Relaxed crystal structures

Y12Ni6Sn (Im-3), relaxed in r2SCAN:
{"group": "Im-3", "cell": {"a": 9.735}, "sites": [["Y", "24g", 0, 0.189, 0.3045], ["Ni", "12e", 0.1203, 0, 0.5], ["Sn", "2a", 0, 0, 0]]}

Y12Co6Ag (Im-3), relaxed in r2SCAN:
{"group": "Im-3", "cell": {"a": 9.703}, "sites": [["Y", "24g", 0, 0.1924, 0.3023], ["Co", "12e", 0.1113, 0, 0.5], ["Ag", "2a", 0, 0, 0]]}

Y12Ni6Cd (Im-3), relaxed in r2SCAN:
{"group": "Im-3", "cell": {"a": 9.722}, "sites": [["Y", "24g", 0, 0.1878, 0.3031], ["Ni", "12e", 0.1204, 0, 0.5], ["Cd", "2a", 0, 0, 0]]}

Y12Ni6Te (Im-3), relaxed in r2SCAN:
{"group": "Im-3", "cell": {"a": 9.772}, "sites": [["Y", "24g", 0, 0.1888, 0.3094], ["Ni", "12e", 0.1234, 0, 0.5], ["Te", "2a", 0, 0, 0]]}

Y12Ni6Ag (Im-3), relaxed in r2SCAN:
{"group": "Im-3", "cell": {"a": 9.703}, "sites": [["Y", "24g", 0, 0.1873, 0.3038], ["Ni", "12e", 0.1221, 0, 0.5], ["Ag", "2a", 0, 0, 0]]}
